Relaxed structures from a DFT study of As on Ge's site at the 90° Shockley partial in Ge (Fd-3m)

They can include metastable forms and reference structures, such as a clean host or a free molecule. Learned potentials proposed many of the starting structures, and made any amorphous part.

The defect in the dipole's cell (AsGe575, charge +1), relaxed in r2SCAN:
576
Lattice="19.6782 -19.7375 0.0104 21.9969 19.7375 -0.0297 0 0 16.0607" pbc="T T T"
Ge 20.505 -16.856 0.015
Ge 22.786 -16.018 0.013
Ge 15.737 -13.563 0.011
Ge 22.695 -13.56 0.009
Ge 18.055 -12.736 0.013
Ge 24.974 -12.695 0.006
Ge 11.009 -10.294 0.016
Ge 18.021 -10.269 0.009
Ge 24.947 -10.253 0.003
Ge 20.344 -9.451 0.007
Ge 20.372 -6.989 0.007
Ge 15.732 -6.159 0.002
Ge 22.698 -6.167 0.002
Ge 29.573 -6.191 0.02
Ge 8.612 -6.144 0.009
Ge 15.833 -3.689 0.003
Ge 22.799 -3.706 0.002
Ge 29.61 -3.741 0.023
Ge 3.829 -2.877 0.02
Ge 18.206 -2.879 0.001
Ge 18.524 -0.427 0.012
Ge 1.127 0.415 0.031
Ge 20.86 0.419 -0.01
Ge 35.531 2.82 0
Ge 7.673 2.918 -0.005
Ge 21.149 2.871 0.001
Ge 14.357 3.021 0.015
Ge 30.627 3.592 0.033
Ge 23.494 3.706 -0.007
Ge 37.832 3.709 -0.005
Ge 16.659 3.766 0.002
Ge 30.653 6.094 0.011
Ge 16.72 6.202 0.006
Ge 23.608 6.166 -0.002
Ge 33.002 6.938 -0.012
Ge 19.025 7.008 -0.002
Ge 25.951 6.971 0
Ge 25.984 9.443 -0.001
Ge 12.158 9.458 -0.015
Ge 19.046 9.455 0.001
Ge 14.458 10.254 0.023
Ge 21.35 10.283 -0.008
Ge 28.316 10.261 0.009
Ge 21.315 12.74 -0.01
Ge 28.29 12.74 -0.004
Ge 16.72 13.507 -0.015
Ge 23.619 13.564 -0.012
Ge 23.523 16.025 -0.013
Ge 18.895 16.834 -0.015
Ge 3.494 -0.413 0.082
Ge 7.95 0.449 0.072
Ge 14.434 12.686 0.056
Ge 31.921 -2.989 0.152
Ge 13.925 0.643 0.274
Ge 32.481 -0.648 0.673
Ge 11.605 0.649 1.304
Ge 34.791 -0.629 1.725
Ge 11.043 3.001 1.841
Ge 12.198 -6.082 1.943
Ge 12.233 -3.577 1.875
Ge 28.844 -0.468 1.94
Ge 24.343 0.417 1.918
Ge 8.716 7.065 1.937
Ge 17.049 -16.854 2.021
Ge 19.342 -16.014 2.024
Ge 19.236 -13.557 2.018
Ge 26.124 -13.528 1.998
Ge 14.509 -12.793 2.018
Ge 21.538 -12.732 2.015
Ge 14.503 -10.296 2.01
Ge 21.502 -10.275 2.011
Ge 28.377 -10.251 1.982
Ge 16.842 -9.463 2.019
Ge 30.689 -9.496 2.001
Ge 9.84 -9.436 2.025
Ge 23.806 -9.443 2.012
Ge 30.684 -7.077 2.008
Ge 16.874 -6.983 2.022
Ge 23.831 -6.991 2.009
Ge 9.844 -6.925 2.012
Ge 19.22 -6.172 2.017
Ge 26.143 -6.18 2.002
Ge 5.033 -3.687 2.034
Ge 19.323 -3.704 2.021
Ge 26.229 -3.726 1.997
Ge 35.221 -3.018 2.008
Ge 21.674 -2.878 2.007
Ge 7.355 -2.826 2.043
Ge 14.677 -2.816 1.987
Ge 21.966 -0.424 1.995
Ge 17.491 0.425 2.038
Ge 39.368 0.42 1.986
Ge 4.264 2.886 2.014
Ge 17.716 2.882 2.015
Ge 24.647 2.868 1.993
Ge 34.188 3.537 1.999
Ge 27.04 3.642 1.966
Ge 20.037 3.708 2.009
Ge 6.509 3.768 1.98
Ge 13.271 3.899 1.997
Ge 27.133 6.13 2.001
Ge 34.164 6.057 1.991
Ge 20.143 6.165 2.006
Ge 13.298 6.304 2.01
Ge 29.494 6.923 2.036
Ge 15.608 7.035 2.014
Ge 22.462 6.997 2.003
Ge 29.508 9.429 2.015
Ge 15.611 9.462 2.025
Ge 22.498 9.459 2.004
Ge 17.903 10.28 2.008
Ge 24.82 10.28 2.002
Ge 17.866 12.724 2.006
Ge 24.795 12.748 2
Ge 20.152 13.555 2
Ge 27.115 13.581 2.002
Ge 20.052 16.005 1.991
Ge 22.33 16.847 1.992
Ge 22.017 19.309 2.002
Ge 32.971 -6.285 2.103
Ge 28.542 -2.93 2.053
Ge 15.177 -0.384 2.085
Ge 4.669 0.435 2.088
Ge 31.727 2.777 2.105
Ge 32.958 -3.861 2.158
Ge 7.083 -0.355 2.196
Ge 31.123 0.37 2.421
Ge 11.741 -0.356 3.608
Ge 35.759 0.352 3.828
Ge 11.13 -2.765 3.91
Ge 38.175 -0.439 3.935
As 27.66 0.382 3.933
Ge 9.887 3.853 3.861
Ge 9.872 6.277 3.921
Ge 20.514 -16.851 4.031
Ge 22.792 -16.01 4.032
Ge 15.729 -13.583 4.021
Ge 22.691 -13.56 4.023
Ge 18.05 -12.75 4.023
Ge 24.978 -12.73 4.017
Ge 11.006 -10.302 4.028
Ge 18.022 -10.284 4.021
Ge 24.938 -10.286 4.015
Ge 20.344 -9.462 4.019
Ge 27.231 -9.47 3.998
Ge 13.336 -9.429 4.009
Ge 20.374 -7 4.019
Ge 27.234 -7.043 4.009
Ge 13.35 -6.924 3.986
Ge 29.544 -6.316 4.014
Ge 22.696 -6.173 4.017
Ge 8.683 -6.055 4.031
Ge 15.713 -6.131 4.027
Ge 29.575 -3.91 4.032
Ge 36.335 -3.773 4.042
Ge 22.79 -3.714 4.013
Ge 15.786 -3.649 4.034
Ge 8.669 -3.533 4.023
Ge 3.799 -2.887 4.031
Ge 18.181 -2.864 4.029
Ge 25.124 -2.915 4.008
Ge 3.475 -0.423 4.037
Ge 25.3 -0.449 3.981
Ge 1.148 0.424 4.011
Ge 20.87 0.419 4.033
Ge 35.493 2.823 3.981
Ge 14.292 2.909 3.981
Ge 21.159 2.873 4.014
Ge 28.171 2.865 4.03
Ge 7.621 3.016 4.014
Ge 16.604 3.713 4.018
Ge 23.506 3.705 4.002
Ge 37.814 3.686 3.989
Ge 16.697 6.166 4.02
Ge 23.618 6.172 4.005
Ge 33.003 6.923 4.011
Ge 19.006 6.985 4.012
Ge 25.964 6.982 4.001
Ge 12.159 7.072 4.014
Ge 19.036 9.436 4.011
Ge 12.152 9.49 4.021
Ge 26.002 9.463 4.003
Ge 14.466 10.243 4.041
Ge 21.338 10.271 4.012
Ge 28.341 10.296 4.013
Ge 21.305 12.728 4.008
Ge 28.338 12.794 4.005
Ge 16.719 13.523 4.024
Ge 23.608 13.553 4.005
Ge 23.503 16.01 3.999
Ge 18.901 16.847 3.998
Ge 18.498 -0.411 4.086
Ge 14.035 0.447 4.063
Ge 30.643 6.087 4.081
Ge 14.45 12.665 4.076
Ge 31.803 -3.011 4.182
Ge 30.642 3.574 4.154
Ge 8.049 0.628 4.3
Ge 31.257 -0.65 4.708
Ge 10.359 0.64 5.342
Ge 28.945 -0.644 5.773
Ge 39.349 0.41 5.942
Ge 10.921 2.981 5.87
Ge 17.02 -16.864 6.033
Ge 19.322 -16.028 6.036
Ge 19.224 -13.568 6.035
Ge 26.123 -13.512 6.039
Ge 14.556 -12.741 6.028
Ge 21.529 -12.744 6.033
Ge 14.527 -10.263 6.014
Ge 21.491 -10.287 6.031
Ge 28.385 -10.261 6.001
Ge 23.795 -9.462 6.022
Ge 30.684 -9.464 6.038
Ge 9.839 -9.443 6.037
Ge 16.861 -9.447 6.026
Ge 16.89 -6.978 6.022
Ge 23.814 -7.014 6.026
Ge 30.681 -7.043 6.046
Ge 9.843 -6.937 6.034
Ge 19.232 -6.169 6.025
Ge 26.121 -6.215 6.019
Ge 12.192 -6.091 6.01
Ge 26.174 -3.779 6.03
Ge 5.015 -3.71 6.028
Ge 19.338 -3.707 6.023
Ge 12.22 -3.587 5.985
Ge 28.474 -3.029 6.001
Ge 21.686 -2.877 6.024
Ge 35.173 -2.923 6.029
Ge 7.317 -2.822 6.02
Ge 34.893 -0.457 5.951
Ge 21.985 -0.426 6.027
Ge 24.323 0.433 6.03
Ge 4.27 2.899 6.028
Ge 17.703 2.874 6.028
Ge 24.625 2.883 6.021
Ge 13.231 3.743 5.998
Ge 20.034 3.7 6.02
Ge 26.997 3.68 6.037
Ge 34.325 3.667 6.027
Ge 6.52 3.792 6.043
Ge 34.233 6.143 6.016
Ge 13.266 6.189 6.006
Ge 20.141 6.161 6.019
Ge 27.114 6.157 6.015
Ge 8.732 7.045 5.956
Ge 15.573 6.99 6.029
Ge 22.465 6.986 6.016
Ge 15.593 9.429 6.045
Ge 22.498 9.448 6.016
Ge 29.498 9.455 6.029
Ge 17.894 10.247 6.02
Ge 24.82 10.266 6.014
Ge 17.869 12.69 6.016
Ge 24.789 12.733 6.01
Ge 20.148 13.556 6.014
Ge 27.107 13.562 6.011
Ge 20.058 16.013 6.01
Ge 22.339 16.851 6.008
Ge 22.038 19.318 5.981
Ge 32.979 -6.269 6.088
Ge 32.957 -3.847 6.144
Ge 14.632 -2.814 6.068
Ge 6.803 -0.384 6.129
Ge 4.5 0.432 6.068
Ge 17.32 0.43 6.096
Ge 32.003 2.798 6.15
Ge 29.467 6.965 6.056
Ge 14.894 -0.346 6.203
Ge 32.616 0.386 6.443
Ge 10.229 -0.39 7.621
Ge 10.851 -2.802 7.916
Ge 27.924 0.36 7.863
Ge 36.039 0.381 7.925
Ge 9.889 3.841 7.912
Ge 20.505 -16.856 8.046
Ge 22.786 -16.018 8.044
Ge 15.737 -13.564 8.043
Ge 22.695 -13.56 8.04
Ge 18.055 -12.736 8.044
Ge 24.974 -12.695 8.037
Ge 11.009 -10.294 8.047
Ge 18.021 -10.269 8.04
Ge 24.947 -10.252 8.034
Ge 13.346 -9.453 8.024
Ge 20.344 -9.452 8.038
Ge 27.249 -9.436 8.009
Ge 13.377 -6.965 8.001
Ge 20.372 -6.989 8.039
Ge 27.27 -6.996 8.027
Ge 15.732 -6.159 8.032
Ge 22.697 -6.167 8.035
Ge 29.574 -6.188 8.043
Ge 8.612 -6.144 8.039
Ge 36.325 -3.798 8.012
Ge 8.528 -3.667 8.028
Ge 15.833 -3.689 8.033
Ge 22.798 -3.706 8.037
Ge 18.206 -2.879 8.032
Ge 25.13 -2.883 8.032
Ge 18.524 -0.427 8.037
Ge 25.512 -0.44 7.97
Ge 38.343 -0.437 7.985
Ge 20.86 0.419 8.018
Ge 28.215 2.82 7.996
Ge 35.53 2.819 8.036
Ge 7.673 2.917 8.025
Ge 21.149 2.871 8.031
Ge 14.357 3.021 8.046
Ge 23.495 3.705 8.035
Ge 37.831 3.708 8.026
Ge 16.659 3.766 8.033
Ge 30.653 6.093 8.046
Ge 16.72 6.202 8.036
Ge 23.608 6.166 8.028
Ge 9.865 6.262 7.965
Ge 33.002 6.938 8.021
Ge 12.163 7.037 8.009
Ge 19.025 7.008 8.029
Ge 25.951 6.97 8.03
Ge 25.984 9.442 8.025
Ge 12.159 9.457 8.017
Ge 19.046 9.456 8.031
Ge 21.349 10.283 8.023
Ge 28.316 10.261 8.04
Ge 21.315 12.739 8.021
Ge 28.29 12.74 8.025
Ge 16.721 13.506 8.015
Ge 23.619 13.564 8.019
Ge 23.523 16.025 8.017
Ge 18.896 16.834 8.015
Ge 29.612 -3.738 8.055
Ge 3.828 -2.877 8.051
Ge 3.494 -0.413 8.112
Ge 1.127 0.415 8.062
Ge 7.95 0.449 8.102
Ge 30.628 3.59 8.073
Ge 14.458 10.254 8.053
Ge 14.434 12.687 8.087
Ge 31.925 -2.987 8.185
Ge 13.926 0.643 8.305
Ge 32.487 -0.648 8.718
Ge 11.606 0.649 9.335
Ge 34.797 -0.632 9.756
Ge 12.233 -3.577 9.905
Ge 11.043 3.001 9.871
Ge 19.236 -13.557 10.048
Ge 26.124 -13.527 10.029
Ge 14.507 -12.794 10.049
Ge 21.538 -12.732 10.045
Ge 14.503 -10.297 10.041
Ge 21.503 -10.275 10.042
Ge 28.377 -10.25 10.013
Ge 16.841 -9.463 10.05
Ge 30.688 -9.492 10.03
Ge 23.806 -9.441 10.043
Ge 30.682 -7.072 10.037
Ge 23.833 -6.99 10.042
Ge 9.844 -6.925 10.042
Ge 19.219 -6.171 10.048
Ge 26.143 -6.173 10.034
Ge 12.198 -6.082 9.973
Ge 26.236 -3.72 10.038
Ge 35.223 -3.021 10.04
Ge 21.673 -2.876 10.041
Ge 14.678 -2.815 10.017
Ge 28.813 -0.453 9.99
Ge 21.965 -0.422 10.022
Ge 24.335 0.41 9.975
Ge 39.367 0.419 10.016
Ge 4.264 2.886 10.045
Ge 17.717 2.881 10.045
Ge 24.657 2.862 10.026
Ge 34.177 3.533 10.031
Ge 20.039 3.707 10.041
Ge 27.049 3.65 10.025
Ge 6.509 3.768 10.01
Ge 13.271 3.899 10.028
Ge 27.13 6.131 10.028
Ge 34.163 6.055 10.024
Ge 20.145 6.164 10.036
Ge 13.298 6.304 10.041
Ge 15.608 7.035 10.044
Ge 22.464 6.996 10.035
Ge 8.716 7.066 9.967
Ge 29.509 9.429 10.045
Ge 22.499 9.458 10.034
Ge 17.903 10.28 10.039
Ge 24.821 10.278 10.031
Ge 17.865 12.724 10.037
Ge 24.795 12.746 10.029
Ge 20.152 13.555 10.03
Ge 27.115 13.58 10.033
Ge 20.052 16.005 10.022
Ge 22.33 16.846 10.023
Ge 22.016 19.308 10.032
Ge 17.049 -16.854 10.053
Ge 19.342 -16.014 10.054
Ge 9.84 -9.435 10.056
Ge 16.874 -6.983 10.052
Ge 32.971 -6.283 10.133
Ge 5.033 -3.688 10.064
Ge 19.324 -3.704 10.051
Ge 28.546 -2.913 10.072
Ge 7.355 -2.827 10.074
Ge 15.18 -0.384 10.114
Ge 4.668 0.434 10.119
Ge 17.494 0.424 10.068
Ge 31.717 2.763 10.146
Ge 29.492 6.924 10.069
Ge 15.611 9.462 10.056
Ge 32.958 -3.861 10.193
Ge 7.083 -0.355 10.227
Ge 31.104 0.356 10.446
Ge 11.743 -0.356 11.639
Ge 11.131 -2.764 11.94
Ge 35.761 0.353 11.858
Ge 9.887 3.853 11.892
Ge 24.978 -12.729 12.047
Ge 24.939 -10.286 12.045
Ge 20.343 -9.462 12.049
Ge 27.231 -9.468 12.028
Ge 13.336 -9.428 12.039
Ge 20.375 -7 12.049
Ge 27.234 -7.041 12.039
Ge 13.351 -6.923 12.016
Ge 29.543 -6.308 12.043
Ge 22.695 -6.169 12.047
Ge 22.799 -3.712 12.043
Ge 25.12 -2.887 12.038
Ge 25.352 -0.43 12.015
Ge 38.175 -0.439 11.966
Ge 1.147 0.424 12.041
Ge 27.663 0.386 11.968
Ge 35.49 2.824 12.011
Ge 14.293 2.909 12.011
Ge 21.163 2.872 12.044
Ge 7.621 3.016 12.044
Ge 16.605 3.712 12.048
Ge 23.511 3.702 12.033
Ge 37.812 3.686 12.019
Ge 23.621 6.169 12.036
Ge 9.872 6.277 11.951
Ge 33.001 6.926 12.041
Ge 19.007 6.984 12.043
Ge 25.965 6.982 12.032
Ge 12.158 7.074 12.045
Ge 19.036 9.435 12.041
Ge 26.002 9.462 12.034
Ge 21.339 10.27 12.042
Ge 28.341 10.296 12.043
Ge 21.305 12.727 12.039
Ge 28.338 12.793 12.035
Ge 23.608 13.551 12.035
Ge 23.503 16.009 12.03
Ge 18.901 16.847 12.029
Ge 20.514 -16.851 12.061
Ge 22.792 -16.01 12.062
Ge 15.729 -13.583 12.051
Ge 22.691 -13.56 12.053
Ge 18.049 -12.75 12.053
Ge 11.008 -10.301 12.058
Ge 18.022 -10.284 12.051
Ge 8.683 -6.055 12.061
Ge 15.714 -6.13 12.057
Ge 29.572 -3.902 12.056
Ge 36.335 -3.773 12.074
Ge 15.787 -3.648 12.065
Ge 8.67 -3.533 12.054
Ge 3.799 -2.888 12.062
Ge 18.182 -2.864 12.06
Ge 3.474 -0.423 12.067
Ge 18.5 -0.411 12.116
Ge 14.037 0.447 12.094
Ge 20.872 0.418 12.064
Ge 28.168 2.815 12.066
Ge 30.647 6.083 12.11
Ge 16.698 6.165 12.05
Ge 12.151 9.494 12.051
Ge 14.465 10.244 12.072
Ge 14.449 12.665 12.106
Ge 16.718 13.522 12.055
Ge 31.801 -3.005 12.212
Ge 30.611 3.579 12.178
Ge 8.05 0.627 12.33
Ge 31.24 -0.653 12.748
Ge 10.36 0.64 13.372
Ge 28.918 -0.651 13.778
Ge 10.921 2.981 13.9
Ge 14.528 -10.262 14.044
Ge 28.385 -10.26 14.03
Ge 26.119 -6.21 14.047
Ge 12.193 -6.09 14.04
Ge 26.18 -3.774 14.047
Ge 12.221 -3.587 14.015
Ge 28.48 -3.026 14.036
Ge 7.317 -2.823 14.05
Ge 34.894 -0.454 13.982
Ge 24.316 0.426 14.038
Ge 39.348 0.409 13.973
Ge 24.634 2.877 14.05
Ge 13.231 3.744 14.027
Ge 20.035 3.699 14.048
Ge 27.005 3.69 14.045
Ge 34.233 6.144 14.044
Ge 13.266 6.19 14.036
Ge 8.732 7.045 13.986
Ge 22.466 6.985 14.045
Ge 22.498 9.447 14.046
Ge 24.821 10.264 14.045
Ge 17.869 12.689 14.047
Ge 24.79 12.732 14.041
Ge 20.148 13.556 14.044
Ge 27.107 13.561 14.041
Ge 20.058 16.013 14.04
Ge 22.339 16.851 14.038
Ge 22.037 19.318 14.012
Ge 17.019 -16.864 14.062
Ge 19.322 -16.028 14.066
Ge 19.224 -13.568 14.065
Ge 26.123 -13.511 14.069
Ge 14.556 -12.74 14.058
Ge 21.529 -12.744 14.063
Ge 21.491 -10.287 14.06
Ge 23.795 -9.461 14.052
Ge 30.682 -9.46 14.068
Ge 9.839 -9.442 14.067
Ge 16.861 -9.447 14.056
Ge 16.89 -6.978 14.053
Ge 23.814 -7.014 14.054
Ge 30.678 -7.037 14.076
Ge 9.844 -6.936 14.064
Ge 32.977 -6.268 14.119
Ge 19.232 -6.168 14.055
Ge 5.015 -3.71 14.058
Ge 19.34 -3.707 14.054
Ge 21.687 -2.875 14.051
Ge 35.171 -2.921 14.059
Ge 14.633 -2.814 14.098
Ge 21.984 -0.423 14.063
Ge 4.5 0.432 14.098
Ge 17.323 0.43 14.127
Ge 4.271 2.899 14.058
Ge 17.704 2.874 14.059
Ge 34.319 3.668 14.055
Ge 6.52 3.792 14.073
Ge 20.142 6.16 14.05
Ge 27.112 6.159 14.05
Ge 15.573 6.99 14.059
Ge 29.466 6.966 14.081
Ge 15.593 9.429 14.075
Ge 29.499 9.455 14.059
Ge 17.895 10.247 14.05
Ge 32.955 -3.847 14.17
Ge 6.803 -0.385 14.159
Ge 14.896 -0.346 14.234
Ge 31.996 2.802 14.164
Ge 32.615 0.391 14.459
Ge 10.228 -0.389 15.651
Ge 10.851 -2.802 15.946
Ge 27.931 0.354 15.874
Ge 9.889 3.841 15.942
Ge 27.249 -9.437 16.038
Ge 13.377 -6.965 16.031
Ge 36.323 -3.796 16.041
Ge 25.516 -0.441 15.978
Ge 38.342 -0.437 16.017
Ge 36.038 0.381 15.956
Ge 28.216 2.817 16.005
Ge 9.865 6.263 15.995
Ge 12.163 7.037 16.038
Ge 13.347 -9.453 16.054
Ge 27.268 -6.998 16.053
Ge 8.528 -3.667 16.059
Ge 25.131 -2.883 16.05
